Relaxed structures from a DFT study of the reaction Si-F + H2O → Si-OH + HF of one molecule with one Si-F bond in fluorosilicate glass (SiOF) with 7% F (modelled as Si36F8O68)

They can include metastable forms, forms that only their symmetry keeps from distorting, and reference structures, such as a clean host or a free molecule. Many lattices were held, and may come from another functional. Learned potentials proposed many of the starting structures, and made any amorphous part.

A cell of the film after the reaction, with the volatile product taken out (7 F, 1 H, 69 O and 36 Si atoms), relaxed in r2SCAN+rVV10:
113
Lattice="12.0532 0.0236 -0.2607 0.0233 12.0602 -0.1696 -0.2632 -0.1715 11.6149" pbc="T T T"
O 5.77 3.615 -0.173
Si 4.165 11.32 -0.125
O 10.942 2.531 0.01
O 3.278 7.349 0.045
O 8.984 0.816 0.389
O 11.135 8.494 0.409
O 5.666 11.125 0.471
O 7.127 7.183 0.641
O 3.515 2.689 0.954
O 3.236 0.1 1.086
Si 9.936 1.899 1.121
Si 4.793 3.717 1.088
O 4.184 5.181 1.201
Si 3.458 6.594 1.452
O 8.941 2.984 1.783
Si 3.001 1.456 1.907
Si 7.916 7.019 2.042
Si 10.748 8.385 1.968
Si 6.139 11.237 2.003
O 1.979 6.436 2.055
O 9.192 7.999 2.131
O 1.447 1.632 2.23
O 8.416 5.492 2.158
F 7.495 10.454 2.179
O 10.866 1.242 2.253
O 5.613 3.272 2.418
O 4.382 7.37 2.533
O 6.345 0.718 2.597
O 11.048 9.836 2.615
O 11.657 7.234 2.656
Si 8.957 4.172 2.874
O 4.963 10.574 2.876
Si 0.243 1.309 3.257
O 3.908 1.489 3.266
Si 5.484 1.906 3.293
Si 1.022 6.562 3.339
O 6.903 7.307 3.265
O 10.467 4.362 3.386
O 0.493 11.91 3.734
Si 5.387 7.326 3.806
O 0.87 5.06 3.914
Si 11.562 10.702 3.875
O 8.046 3.803 4.162
Si 11.803 4.078 4.231
O 2.783 9.81 4.211
O 0.2 2.51 4.344
Si 4.377 10.059 4.276
O 1.694 7.467 4.497
O 10.284 11.34 4.622
O 5.116 8.672 4.663
O 6.099 2.153 4.765
O 5.108 6.081 4.817
O 8.653 1.361 4.965
Si 7.619 2.591 5.122
Si 1.752 8.95 5.137
O 0.324 9.694 5.117
O 4.668 11.166 5.404
F 7.521 10.026 5.466
Si 9.668 0.396 5.773
O 11.578 4.434 5.793
F 11.388 7.021 5.986
F 10.83 1.279 6.376
Si 4.82 5.881 6.402
F 7.649 3.051 6.631
O 3.702 4.709 6.629
O 2.23 8.865 6.674
O 8.937 11.729 6.823
Si 7.731 10.667 6.903
Si -0.149 5.689 6.982
Si 4.833 11.191 7.005
O 4.247 7.229 7.064
O 6.174 5.494 7.178
O 1.431 5.888 7.248
O 6.397 11.47 7.327
O 3.871 0.311 7.733
Si 3.463 8.498 7.652
O 4.464 9.771 7.681
Si 2.542 4.824 7.754
O 8.093 9.474 7.924
O 1.763 3.459 8.088
O 11.16 5.547 8.119
O 8.53 5.552 8.243
Si 6.967 5.29 8.563
O 11.739 2.373 9.116
O 6.715 3.806 9.146
F 3.26 5.345 9.075
Si 9.893 5.478 9.098
Si 3.642 0.954 9.192
O 2.974 8.19 9.158
O 4.541 2.296 9.306
Si 1.263 2.689 9.436
O 2.093 1.298 9.468
Si 8.495 9.676 9.488
O 9.309 1.504 9.578
O 6.532 6.341 9.708
O 10.064 9.345 9.716
O 8.136 11.207 9.816
O 9.891 4.095 9.906
Si 10.433 2.584 10.031
Si 5.913 2.746 10.041
O 10 6.712 10.138
F 0.2 7.98 10.131
O 4.104 -0.133 10.278
O 6.8 1.426 10.323
Si 10.784 8.092 10.447
O 7.688 8.654 10.416
Si 8.22 0.674 10.456
O 1.52 3.629 10.722
Si 3.543 8.321 10.664
O 5.151 8.288 10.667
Si 6.569 7.553 10.763
O 3.123 9.765 11.26
H 2.045 3.287 11.465

A cell of the film with the gas or its products, at a minimum along the reaction's path (8 F, 2 H, 69 O and 36 Si atoms), relaxed in r2SCAN+rVV10:
115
Lattice="11.5914 -0.0916 -0.1831 -0.0939 12.4355 0.1593 -0.1826 0.161 11.8605" pbc="T T T"
O 4.963 0.122 0.011
O 5.335 3.282 -0.033
O 10.662 0.838 0.291
F 5.865 7.274 0.268
Si 0.798 7.596 0.255
O 2.01 8.678 0.252
Si 8.886 4.315 0.402
O 1.403 6.115 0.483
O 8.861 11.23 0.596
Si 10.409 11.672 0.589
Si 2.802 5.381 0.752
Si 7.396 10.615 0.762
O 7.764 3.323 1.005
O 7.49 9.061 1.212
Si 6.208 3.087 1.297
O 2.529 3.884 1.287
O 11.378 7.869 1.273
Si 5.474 0.151 1.552
O 9.474 5.208 1.608
Si 6.544 7.809 1.591
O 6.07 1.609 1.893
F 3.576 6.189 1.878
O 6.521 11.445 1.86
O 11.079 11.274 1.994
O 7.368 6.608 2.27
F 5.712 4.118 2.394
F 0.875 2.286 2.477
O 5.393 8.255 2.631
Si 2.112 3.247 2.703
O 4.149 12.363 2.738
Si 8.757 6.009 2.825
Si 11.193 7.774 2.879
O 9.723 7.221 3.24
O 3.351 2.38 3.263
Si 10.718 10.743 3.467
O 11.241 9.223 3.563
O 1.694 4.41 3.714
O 0.736 6.888 3.679
Si 3.679 0.883 3.767
O 9.126 10.939 3.754
O 8.523 5.065 4.121
Si 5.258 7.969 4.208
O 2.321 0.261 4.33
Si 0.901 5.534 4.547
F 5.309 6.41 4.504
O 11.049 4.88 4.777
O 3.862 8.532 4.758
O -0.111 11.658 4.806
O 6.803 11.822 4.788
O 4.806 0.938 4.936
O 6.505 8.666 4.96
Si 8.352 11.447 5.091
Si 9.553 4.511 5.26
O 9.447 2.909 5.353
H 6.101 4.442 5.418
Si 1.362 11.731 5.434
O 9.216 0.282 5.534
O 2.004 10.251 5.464
Si 5.517 12.108 5.725
H 5.654 3.024 5.78
O 4.537 10.83 5.817
O 1.774 5.857 5.863
Si 3.441 9.643 5.853
O 6.254 3.732 6.059
O 8.325 10.205 6.14
Si 9.585 1.633 6.326
Si 7.418 8.88 6.27
O 8.335 7.59 6.457
O 9.293 5.195 6.705
O 11.1 1.58 6.899
O 1.329 12.321 6.929
O 2.95 3.892 7.237
O 6.016 12.454 7.217
Si 2.169 5.3 7.315
O 3.346 8.958 7.304
O 8.544 1.767 7.535
Si 8.888 6.523 7.528
F 6.466 9.056 7.526
Si 0.684 0.858 7.834
O 4.328 1.713 7.85
F 0.833 5.043 8.146
O 3.041 6.428 8.073
Si 3.152 2.705 8.33
O 10.143 7.186 8.286
O 1.018 8.076 8.27
Si 5.446 0.676 8.371
O 1.784 1.861 8.45
Si 2.636 7.974 8.361
O 7.731 6.229 8.616
Si 8.013 2.124 8.991
Si 11.249 8.122 8.957
O 10.835 9.7 8.982
O -0.066 12.37 9.147
O 6.59 1.404 9.245
O 7.853 3.701 9.175
O 4.68 11.981 9.478
O 3.587 3.375 9.733
Si 7.295 5.116 9.688
O 5.686 5.066 9.829
O 3.097 8.391 9.846
Si 0.025 10.983 9.956
O 9.07 1.598 10.092
O 1.585 10.553 10.112
F -0.018 2.457 10.409
Si 4.497 4.341 10.648
O -0.131 7.764 10.685
Si 2.598 9.537 10.874
Si 4.92 11.487 10.993
Si 10.245 2.139 11.052
O 8.018 5.408 11.123
O 6.424 10.914 11.204
O 10.976 11.08 11.239
O 3.529 5.463 11.294
O 3.876 10.334 11.407
O 9.903 3.577 11.683

A cell of the film with the gas or its products, at a minimum along the reaction's path (8 F, 2 H, 69 O and 36 Si atoms), relaxed in r2SCAN+rVV10:
115
Lattice="11.5914 -0.0916 -0.1831 -0.0939 12.4355 0.1593 -0.1826 0.161 11.8605" pbc="T T T"
O 5.316 3.178 0.02
O 4.986 0.055 0.056
F 5.84 7.31 0.322
Si 0.838 7.582 0.271
O 2.004 8.712 0.289
O 10.663 0.801 0.361
Si 8.913 4.165 0.418
O 1.488 6.127 0.508
O 8.886 11.201 0.612
Si 10.434 11.632 0.632
O 7.824 3.048 0.847
Si 2.895 5.432 0.836
Si 7.431 10.572 0.786
O 7.562 9.017 1.224
Si 6.276 2.955 1.282
O 11.381 7.814 1.267
O 2.642 3.97 1.435
Si 5.483 0.065 1.603
Si 6.575 7.807 1.627
O 9.398 4.986 1.717
F 3.655 6.317 1.911
O 6.548 11.374 1.896
O 6.064 1.527 1.962
O 11.088 11.192 2.033
F 0.955 2.184 2.198
O 7.38 6.567 2.265
F 5.989 4.082 2.36
Si 2.091 3.169 2.709
O 5.499 8.288 2.724
Si 8.736 5.929 2.846
O 4.157 12.256 2.777
Si 11.217 7.678 2.87
O 9.747 7.111 3.208
O 3.295 2.257 3.254
Si 10.725 10.641 3.501
O 0.766 6.771 3.628
O 11.237 9.115 3.581
O 1.373 4.153 3.749
Si 3.66 0.791 3.788
O 9.136 10.866 3.794
O 8.417 5.106 4.222
O 2.304 0.151 4.341
Si 5.427 7.991 4.309
F 3.955 4.561 4.425
H 4.577 5.291 4.493
H 6.483 5.977 4.545
Si 0.852 5.439 4.553
O 5.621 6.406 4.679
O 6.834 11.799 4.839
O 10.954 5.025 4.886
O 3.993 8.436 4.875
O -0.1 11.516 4.862
O 4.778 0.859 4.96
O 6.625 8.821 5.017
Si 8.393 11.452 5.119
Si 9.495 4.559 5.343
O 9.448 2.953 5.403
O 9.26 0.331 5.463
O 2.063 10.145 5.478
Si 1.384 11.61 5.461
O 1.781 5.751 5.83
Si 5.532 12.078 5.763
Si 3.505 9.575 5.915
O 4.581 10.779 5.89
Si 9.639 1.635 6.32
O 8.427 10.279 6.254
Si 7.48 8.981 6.372
O 8.313 7.636 6.583
O 9.158 5.193 6.79
O 11.162 1.55 6.87
O 1.345 12.211 6.955
O 6.047 12.458 7.243
O 2.968 3.846 7.295
Si 2.162 5.237 7.3
O 3.372 8.927 7.38
O 8.602 1.742 7.539
Si 8.843 6.536 7.632
F 6.502 9.179 7.604
Si 0.717 0.793 7.827
O 4.423 1.75 7.961
F 0.804 4.987 8.102
O 3.004 6.385 8.064
O 0.999 8.056 8.257
Si 5.518 0.666 8.422
O 1.837 1.77 8.449
Si 3.173 2.67 8.391
O 10.135 7.145 8.36
Si 2.614 7.926 8.385
O 7.701 6.227 8.731
Si 8.11 2.089 9.016
Si 11.257 8.097 8.984
O 10.83 9.671 9.024
O -0.076 12.34 9.145
O 7.904 3.671 9.174
O 6.705 1.34 9.291
O 4.736 11.967 9.509
O 3.523 3.353 9.816
Si 7.309 5.05 9.756
O 5.705 4.94 9.877
O 3.039 8.311 9.89
Si 0.034 10.964 9.973
O 9.22 1.597 10.072
O 1.597 10.532 10.104
F 0.148 2.362 10.539
Si 4.495 4.27 10.719
O -0.08 7.729 10.699
Si 2.597 9.513 10.882
Si 4.953 11.443 11.014
Si 10.358 2.096 11.1
O 8.03 5.316 11.197
O 6.452 10.859 11.233
O 11.012 11.077 11.265
O 3.62 5.452 11.38
O 3.903 10.283 11.379
O 10.01 3.555 11.686

A cell of the film after the reaction, with the volatile product taken out (7 F, 1 H, 69 O and 36 Si atoms), relaxed in r2SCAN+rVV10:
113
Lattice="11.5914 -0.0916 -0.1831 -0.0939 12.4355 0.1593 -0.1826 0.161 11.8605" pbc="T T T"
O 5.027 0.093 0.029
O 5.367 3.295 0.033
F 5.927 7.239 0.315
Si 0.823 7.571 0.302
O 2.035 8.651 0.289
O 10.679 0.807 0.357
Si 8.929 4.291 0.439
O 1.428 6.092 0.538
O 8.9 11.186 0.622
Si 10.444 11.636 0.635
Si 2.824 5.349 0.787
Si 7.438 10.571 0.806
O 7.804 3.31 1.059
Si 6.249 3.064 1.348
O 2.55 3.846 1.305
O 11.412 7.846 1.327
O 7.542 9.024 1.278
Si 5.519 0.12 1.576
O 9.52 5.196 1.634
Si 6.582 7.78 1.651
O 6.109 1.582 1.923
F 3.619 6.131 1.919
O 6.57 11.419 1.894
O 11.108 11.226 2.038
O 7.401 6.563 2.328
F 0.887 2.274 2.517
F 5.766 4.087 2.47
Si 2.146 3.211 2.728
O 5.425 8.212 2.678
O 4.184 12.326 2.744
Si 8.805 5.978 2.865
Si 11.235 7.744 2.934
O 3.381 2.331 3.265
O 9.765 7.187 3.292
Si 10.749 10.706 3.517
O 11.279 9.189 3.622
O 1.762 4.385 3.742
O 0.777 6.853 3.728
Si 3.706 0.835 3.78
O 9.157 10.902 3.8
H 5.52 5.619 3.916
O 8.585 5.012 4.146
O 2.338 0.214 4.321
Si 5.265 7.855 4.255
Si 0.963 5.496 4.585
O 5.267 6.276 4.576
O 11.116 4.815 4.807
O 3.883 8.485 4.796
O 6.832 11.793 4.819
O -0.084 11.625 4.854
O 4.814 0.874 4.959
O 6.499 8.607 5.013
Si 8.373 11.401 5.135
Si 9.618 4.47 5.288
O 9.465 2.869 5.394
O 2.041 10.221 5.504
Si 1.401 11.698 5.459
O 9.244 0.233 5.59
Si 5.54 12.065 5.755
O 1.822 5.812 5.909
Si 3.476 9.595 5.886
O 4.576 10.78 5.869
O 8.33 10.155 6.177
Si 7.425 8.824 6.303
Si 9.62 1.589 6.366
O 8.37 7.548 6.487
O 9.344 5.159 6.73
O 11.135 1.551 6.938
O 1.383 12.315 6.945
O 6.05 12.422 7.243
O 3.022 3.86 7.296
O 3.368 8.922 7.344
Si 2.223 5.26 7.36
O 8.569 1.753 7.566
Si 8.928 6.487 7.556
F 6.505 8.99 7.586
Si 0.73 0.829 7.861
O 4.388 1.683 7.933
O 3.078 6.394 8.127
F 0.883 4.987 8.183
O 10.171 7.152 8.331
O 1.05 8.032 8.328
Si 5.494 0.616 8.415
Si 3.199 2.669 8.389
Si 2.67 7.941 8.407
O 1.825 1.833 8.487
O 7.769 6.164 8.635
Si 8.057 2.069 9.04
Si 11.278 8.087 9.006
O 10.869 9.667 9.031
O 7.838 3.642 9.217
O -0.022 12.333 9.167
O 6.657 1.309 9.299
O 4.726 11.911 9.508
Si 7.323 5.076 9.727
O 3.619 3.339 9.798
O 5.713 5.045 9.87
O 3.136 8.363 9.89
Si 0.066 10.955 9.992
O 9.148 1.573 10.116
O 1.624 10.523 10.148
F 0.061 2.411 10.501
Si 4.523 4.326 10.696
O -0.115 7.729 10.738
Si 2.633 9.508 10.916
Si 4.964 11.437 11.03
Si 10.301 2.106 11.109
O 8.059 5.37 11.152
O 6.46 10.844 11.25
O 3.547 5.45 11.325
O 11.024 11.073 11.275
O 3.905 10.306 11.461
O 9.942 3.546 11.723

A cell of the film with the gas or its products, at a minimum along the reaction's path (8 F, 2 H, 69 O and 36 Si atoms), relaxed in r2SCAN+rVV10:
115
Lattice="11.5914 -0.0916 -0.1831 -0.0939 12.4355 0.1593 -0.1826 0.161 11.8605" pbc="T T T"
O 4.969 0.051 0.039
F 5.978 7.336 0.266
Si 0.851 7.54 0.284
O 2.046 8.639 0.286
Si 8.933 4.318 0.359
O 10.66 0.944 0.504
O 1.465 6.074 0.527
O 8.91 11.279 0.641
Si 10.448 11.738 0.691
Si 2.882 5.361 0.803
Si 7.452 10.635 0.823
O 7.849 3.252 0.905
Si 6.277 3.076 1.22
O 2.638 3.829 1.187
O 11.403 7.827 1.277
O 7.584 9.09 1.3
Si 5.491 0.153 1.573
F 1.925 1.596 1.593
O 9.485 5.176 1.606
Si 6.614 7.836 1.622
O 6.098 1.621 1.847
O 6.567 11.471 1.902
H 11.45 1.824 2.03
F 3.616 6.173 1.951
O 11.097 11.325 2.099
F 5.841 4.159 2.284
O 7.416 6.614 2.295
Si 2.098 2.993 2.484
O 5.441 8.264 2.64
O 0.3 2.561 2.809
Si 8.788 5.982 2.837
O 4.197 12.384 2.782
Si 11.239 7.73 2.886
H 11.301 3.087 3.094
O 9.777 7.168 3.266
O 3.298 2.393 3.433
O 1.736 4.355 3.422
Si 10.73 10.701 3.541
O 11.268 9.187 3.557
O 0.78 6.843 3.672
Si 3.657 0.874 3.806
O 9.136 10.895 3.817
O 8.589 5.009 4.119
Si 5.289 7.937 4.211
O 2.295 0.166 4.28
Si 1.012 5.399 4.373
F 5.355 6.382 4.484
O 11.144 4.661 4.56
O 3.888 8.487 4.763
O 6.81 11.817 4.828
O -0.113 11.576 4.917
O 4.742 0.861 5.016
O 6.528 8.64 4.981
Si 8.349 11.421 5.143
Si 9.671 4.472 5.215
O 9.472 2.88 5.399
O 2.034 10.19 5.494
Si 1.399 11.67 5.458
O 9.229 0.259 5.574
O 1.845 5.671 5.729
Si 5.51 12.069 5.766
Si 3.474 9.582 5.874
O 4.586 10.751 5.873
O 8.312 10.187 6.202
Si 7.439 8.834 6.291
Si 9.647 1.593 6.366
O 8.394 7.559 6.429
O 9.528 5.239 6.633
O 11.18 1.537 6.884
O 1.431 12.296 6.942
O 3.034 3.836 7.23
Si 2.182 5.204 7.222
O 3.367 8.889 7.319
O 6.035 12.421 7.252
Si 8.981 6.503 7.49
O 8.641 1.75 7.603
F 6.506 8.937 7.568
Si 0.77 0.827 7.836
O 4.45 1.736 8.022
F 0.805 4.917 7.976
O 2.947 6.378 8.024
O 10.131 7.227 8.343
O 0.989 8.116 8.266
Si 5.516 0.608 8.444
Si 3.214 2.703 8.382
Si 2.6 7.929 8.354
O 1.855 1.836 8.466
O 7.806 6.072 8.508
Si 11.26 8.135 9.018
Si 8.098 2.029 9.075
O 10.845 9.708 9.145
O 0.001 12.347 9.142
O 6.728 1.223 9.323
O 7.832 3.592 9.259
O 4.726 11.9 9.513
Si 7.329 5.066 9.664
O 3.549 3.474 9.758
O 5.719 5.089 9.781
O 3.06 8.325 9.848
Si 0.081 11.014 10.037
O 9.204 1.557 10.156
O 1.627 10.546 10.189
F 0.127 2.348 10.557
Si 4.53 4.395 10.646
O -0.071 7.694 10.708
Si 2.634 9.482 10.899
Si 4.962 11.417 11.034
Si 10.34 2.15 11.126
O 8.069 5.414 11.082
O 6.48 10.878 11.263
O 11.055 11.256 11.31
O 3.654 5.545 11.36
O 3.949 10.227 11.413
O 5.24 3.434 11.742
O 10.005 3.63 11.653

A cell of the film with the gas or its products, at a minimum along the reaction's path (8 F, 2 H, 69 O and 36 Si atoms), relaxed in r2SCAN+rVV10:
115
Lattice="11.5914 -0.0916 -0.1831 -0.0939 12.4355 0.1593 -0.1826 0.161 11.8605" pbc="T T T"
O 4.979 0.066 0.089
Si 8.835 4.182 0.286
F 6.026 7.218 0.345
Si 0.878 7.503 0.261
O 2.023 8.646 0.273
O 10.735 0.832 0.367
O 1.567 6.036 0.364
O 8.864 11.291 0.6
Si 10.429 11.66 0.615
O 7.825 3.004 0.732
Si 2.984 5.39 0.794
Si 7.436 10.604 0.799
Si 6.284 2.93 1.193
H 0.235 4.872 1.262
O 11.5 7.643 1.334
O 7.596 9.057 1.251
O 2.76 3.947 1.465
O 9.175 5.108 1.537
Si 5.493 0.08 1.629
Si 6.625 7.835 1.671
F 3.651 6.355 1.856
O 6.557 11.392 1.92
O 6.089 1.545 1.961
H 11.13 3.785 2.029
O 11.084 11.169 1.994
F 5.985 4.132 2.181
O 0.161 4.614 2.192
O 7.4 6.702 2.499
O 5.434 8.326 2.644
F 1.094 2.267 2.657
O 4.184 12.274 2.82
Si 2.304 3.285 2.867
Si 8.743 5.908 2.869
Si 11.304 7.598 2.939
O 3.53 2.331 3.322
O 9.86 6.981 3.263
O 11.26 9.087 3.541
Si 10.741 10.605 3.462
Si 3.729 0.824 3.839
O 0.868 6.811 3.833
O 9.148 10.794 3.762
O 2.049 4.359 4.032
O 8.589 4.914 4.136
Si 5.301 7.911 4.2
O 2.327 0.252 4.362
F 5.346 6.345 4.404
O 11.156 4.631 4.724
Si 1 5.419 4.653
O 3.902 8.42 4.789
O -0.07 11.528 4.781
O 6.843 11.74 4.843
O 4.817 0.802 5.035
O 6.542 8.582 4.991
Si 8.393 11.339 5.097
Si 9.654 4.393 5.256
O 9.418 2.81 5.433
O 2.084 10.181 5.39
Si 1.402 11.639 5.407
O 9.303 0.175 5.478
Si 5.555 11.993 5.794
Si 3.478 9.54 5.865
O 4.614 10.687 5.893
O 1.622 5.813 6.093
O 8.365 10.123 6.176
Si 9.656 1.492 6.325
Si 7.475 8.783 6.283
O 8.434 7.512 6.415
O 9.453 5.143 6.679
O 11.191 1.49 6.841
O 1.348 12.148 6.934
O 2.954 3.824 7.298
O 3.308 8.865 7.313
O 6.043 12.352 7.289
Si 2.15 5.214 7.476
Si 8.946 6.438 7.497
O 8.651 1.494 7.575
F 6.556 8.904 7.57
Si 0.732 0.732 7.806
O 4.448 1.727 7.959
O 3.055 6.35 8.187
O 1.011 7.986 8.332
Si 5.504 0.606 8.439
O 1.855 1.702 8.427
Si 3.172 2.623 8.371
F 0.899 4.909 8.418
O 10.118 7.109 8.37
Si 2.632 7.902 8.406
O 7.709 6.076 8.478
Si 8.112 1.97 8.995
O 7.904 3.558 8.98
Si 11.243 8.044 9.013
O 10.836 9.623 9.034
O -0.078 12.297 9.125
O 6.703 1.253 9.313
Si 7.297 4.94 9.536
O 4.681 11.949 9.546
O 5.695 4.82 9.701
O 3.469 3.317 9.801
O 3.109 8.37 9.872
Si 0.022 10.932 9.971
O 9.186 1.583 10.129
O 1.585 10.522 10.141
F 0.114 2.4 10.485
Si 4.526 4.201 10.636
O -0.133 7.689 10.742
Si 2.607 9.513 10.898
O 8.003 5.239 10.972
Si 10.354 2.113 11.095
Si 4.93 11.446 11.056
O 10.967 11.083 11.241
O 6.431 10.863 11.257
O 3.744 5.407 11.368
O 3.879 10.298 11.452
O 10.01 3.582 11.687
O 5.169 3.233 11.76

A cell of the film with the gas or its products, at a minimum along the reaction's path (8 F, 2 H, 69 O and 36 Si atoms), relaxed in r2SCAN+rVV10:
115
Lattice="11.5914 -0.0916 -0.1831 -0.0939 12.4355 0.1593 -0.1826 0.161 11.8605" pbc="T T T"
O 5.368 3.283 0.006
O 4.951 0.112 0.086
F 5.923 7.31 0.315
Si 0.813 7.576 0.279
O 2.031 8.646 0.305
F 1.856 0.129 0.448
O 10.649 0.883 0.375
Si 8.899 4.298 0.458
O 1.412 6.089 0.498
Si 10.387 11.696 0.646
O 8.823 11.324 0.704
Si 2.836 5.413 0.805
Si 7.385 10.643 0.857
O 7.804 3.255 1.022
H 1.648 0.766 1.127
Si 6.238 3.072 1.335
O 2.625 3.903 1.319
O 11.378 7.843 1.288
O 7.539 9.089 1.297
Si 5.442 0.152 1.629
O 9.476 5.174 1.68
Si 6.585 7.835 1.651
O 6.065 1.607 1.947
H 0.204 2.012 2.017
F 3.545 6.249 1.952
O 11.073 11.292 2.039
O 6.478 11.433 1.957
O 1.14 1.928 2.246
O 7.4 6.624 2.326
F 5.794 4.144 2.41
Si 2.131 3.16 2.659
O 5.424 8.275 2.68
O 4.125 12.4 2.83
Si 8.775 6.01 2.887
Si 11.226 7.757 2.899
O 9.759 7.214 3.285
O 3.401 2.442 3.35
Si 10.757 10.73 3.512
O 1.422 4.246 3.605
O 11.295 9.212 3.577
O 0.766 6.842 3.664
O 9.171 10.917 3.838
Si 3.717 0.944 3.872
O 8.555 5.072 4.187
Si 5.293 7.996 4.26
O 2.361 0.364 4.489
Si 0.909 5.473 4.515
F 5.351 6.446 4.567
O 3.899 8.564 4.809
O -0.059 11.672 4.819
O 11.07 4.972 4.929
O 6.862 11.846 4.871
O 4.871 0.966 5.005
O 6.542 8.712 5.001
Si 8.404 11.449 5.169
Si 9.577 4.54 5.339
O 9.491 2.929 5.402
O 2.053 10.296 5.48
Si 1.391 11.763 5.498
O 9.283 0.289 5.596
O 1.95 5.72 5.722
Si 5.565 12.136 5.794
Si 3.48 9.682 5.895
O 4.585 10.858 5.875
O 8.363 10.214 6.229
Si 7.433 8.902 6.328
Si 9.62 1.65 6.382
O 8.326 7.593 6.518
O 9.241 5.181 6.788
O 11.116 1.611 6.994
O 1.289 12.285 7.016
Si 2.227 5.291 7.247
O 3.022 3.893 7.309
O 3.349 9.009 7.349
O 6.05 12.465 7.296
O 8.529 1.814 7.549
Si 8.88 6.535 7.595
F 6.469 9.075 7.575
Si 0.695 0.861 7.914
O 4.385 1.743 7.972
F 0.827 5.072 7.977
O 3.023 6.465 8.017
O 10.146 7.193 8.332
O 1.004 8.108 8.267
Si 3.179 2.714 8.415
Si 2.62 8 8.368
Si 5.484 0.673 8.458
O 1.816 1.861 8.493
O 7.735 6.244 8.696
Si 8.046 2.13 9.035
Si 11.252 8.146 8.983
O 10.825 9.718 9.021
O 7.858 3.706 9.226
O -0.064 12.399 9.239
O 6.651 1.378 9.329
O 4.705 11.979 9.549
O 3.559 3.407 9.823
Si 7.301 5.119 9.755
O 5.693 5.06 9.864
O 3.061 8.385 9.869
Si 0.002 10.996 10.025
O 9.16 1.619 10.084
O 1.549 10.54 10.195
F 0.068 2.47 10.515
Si 4.509 4.357 10.714
O -0.103 7.77 10.703
Si 2.588 9.529 10.921
Si 10.291 2.16 11.084
Si 4.913 11.481 11.068
O 8.019 5.397 11.194
O 6.419 10.911 11.295
O 10.867 11.085 11.268
O 3.596 5.519 11.368
O 3.879 10.31 11.439
O 9.944 3.594 11.725

A cell of the film after the reaction, with the volatile product taken out (7 F, 1 H, 69 O and 36 Si atoms), relaxed in r2SCAN+rVV10:
113
Lattice="11.5914 -0.0916 -0.1831 -0.0939 12.4355 0.1593 -0.1826 0.161 11.8605" pbc="T T T"
O 5.006 0.139 0.026
O 5.386 3.273 -0.022
F 5.931 7.328 0.308
Si 0.833 7.597 0.312
O 2.034 8.692 0.303
O 10.757 0.893 0.368
Si 8.904 4.329 0.445
O 1.441 6.122 0.534
O 8.889 11.304 0.63
Si 10.442 11.712 0.647
Si 2.83 5.372 0.824
Si 7.435 10.649 0.804
O 7.8 3.316 1.045
Si 6.234 3.097 1.327
O 2.529 3.874 1.329
O 11.412 7.87 1.329
O 7.559 9.102 1.271
Si 5.492 0.169 1.576
O 9.488 5.235 1.639
Si 6.596 7.854 1.642
O 6.079 1.626 1.933
F 3.596 6.188 1.948
O 6.551 11.474 1.893
H 0.418 1.78 1.966
O 11.091 11.333 2.068
O 7.405 6.646 2.328
F 5.736 4.154 2.391
O 0.663 2.427 2.641
Si 2.048 3.241 2.744
O 5.437 8.307 2.668
O 4.154 12.356 2.734
Si 8.786 6.025 2.873
Si 11.228 7.782 2.935
O 3.292 2.337 3.259
O 9.762 7.224 3.299
Si 10.717 10.757 3.53
O 11.254 9.245 3.592
Si 3.651 0.857 3.767
O 1.796 4.457 3.767
O 0.771 6.913 3.751
O 9.122 10.949 3.798
O 8.573 5.064 4.157
Si 5.266 7.976 4.237
O 2.304 0.175 4.294
F 5.307 6.419 4.499
Si 0.96 5.543 4.594
O 11.11 4.854 4.805
O 3.862 8.538 4.774
O 6.788 11.823 4.816
O -0.128 11.642 4.898
O 4.755 0.899 4.953
O 6.501 8.661 5.026
Si 8.337 11.458 5.13
Si 9.612 4.524 5.292
O 9.438 2.928 5.43
O 1.993 10.22 5.54
Si 1.371 11.706 5.474
O 9.197 0.301 5.568
Si 5.494 12.103 5.75
O 1.79 5.877 5.937
Si 3.444 9.621 5.896
O 4.538 10.809 5.876
O 8.315 10.222 6.187
Si 7.42 8.89 6.326
Si 9.608 1.631 6.371
O 8.359 7.613 6.515
O 9.347 5.225 6.731
O 11.133 1.568 6.912
O 1.388 12.341 6.953
O 6.014 12.467 7.234
O 2.975 3.897 7.293
O 3.371 8.916 7.339
Si 2.179 5.296 7.379
O 8.597 1.758 7.61
Si 8.92 6.537 7.57
F 6.486 9.059 7.596
Si 0.719 0.857 7.857
O 4.363 1.734 7.937
F 0.838 5.02 8.198
O 3.041 6.413 8.165
O 1.035 8.087 8.334
Si 5.464 0.659 8.41
Si 3.168 2.713 8.39
O 10.156 7.2 8.355
Si 2.653 7.968 8.421
O 1.804 1.863 8.495
O 7.756 6.194 8.637
Si 11.269 8.13 9.025
Si 8.04 2.092 9.062
O 10.855 9.709 9.063
O 7.843 3.671 9.222
O -0.038 12.369 9.168
O 6.63 1.347 9.292
O 4.703 11.952 9.505
Si 7.306 5.103 9.726
O 3.575 3.396 9.795
O 5.695 5.067 9.848
O 3.124 8.409 9.896
Si 0.057 11.001 10.009
O 9.09 1.586 10.184
O 1.615 10.572 10.173
F -0.001 2.478 10.43
Si 4.514 4.35 10.695
O -0.108 7.765 10.748
Si 2.629 9.55 10.93
Si 4.955 11.487 11.028
Si 10.278 2.171 11.097
O 8.026 5.403 11.157
O 6.461 10.914 11.244
O 11.016 11.139 11.294
O 3.576 5.474 11.374
O 3.908 10.344 11.465
O 9.934 3.607 11.716
